Relaxed structures: Fm-3m Au(100) on P4/nmm LaOF(001)

2 cells of Au(100) on 1 of LaOF(001), with [010] along [100]; the film is strained by −1.3% and −1.3% in the plane and +2.0% along its normal. The learned potential PET-MAD placed the film on the substrate, for up to three pairs of terminations. DFT then relaxed up to 6 Å on each side of the interface, with the rest of the substrate held and the rest of the film rigid, and the same atoms of each slab alone.

The interface (Au12F8La8O8), relaxed in r2SCAN+rVV10:
36
Lattice="4.0587 0 0 0 4.0587 0 0 0 50.4" pbc="T T F"
F 0.025 4.056 7.676
La 4.057 2.022 9.033
O 2.029 2.029 10.187
O 4.058 0.001 10.428
La 2.024 4.058 11.567
F 0 0 13.227
F 2.029 2.029 13.227
La 0 2.029 14.871
O 0 0 16.126
O 2.029 2.029 16.126
La 2.029 0 17.381
F 0 0 19.024
F 2.029 2.029 19.024
La 0 2.029 20.669
O 0 0 21.923
O 2.029 2.029 21.923
La 2.029 0 23.178
F 0 0 24.822
F 2.029 2.029 24.822
La 0.007 2.031 26.469
O 0.023 0.002 27.743
O 2.013 2.031 27.68
La 2.114 0.002 28.954
F 3.545 2.034 29.89
Au 1.052 0.015 32.28
Au 3.06 2.045 32.275
Au 3.101 0.016 34.36
Au 1.072 2.046 34.358
Au 1.082 0.017 36.486
Au 3.115 2.046 36.456
Au 3.115 0.017 38.567
Au 1.085 2.046 38.567
Au 1.08 0.009 40.678
Au 3.109 2.039 40.678
Au 3.11 0.009 42.77
Au 1.081 2.039 42.77

The strained slab of Fm-3m Au(100) alone (Au12), relaxed in r2SCAN+rVV10:
12
Lattice="4.0587 0 0 0 4.0587 0 0 0 24" pbc="T T F"
Au 1.064 0.019 6.771
Au 3.094 2.048 6.771
Au 3.093 0.019 8.844
Au 1.064 2.049 8.844
Au 1.064 0.019 10.955
Au 3.093 2.049 10.955
Au 3.095 0.02 13.05
Au 1.066 2.05 13.05
Au 1.06 0.013 15.161
Au 3.089 2.042 15.161
Au 3.09 0.013 17.253
Au 1.061 2.043 17.253
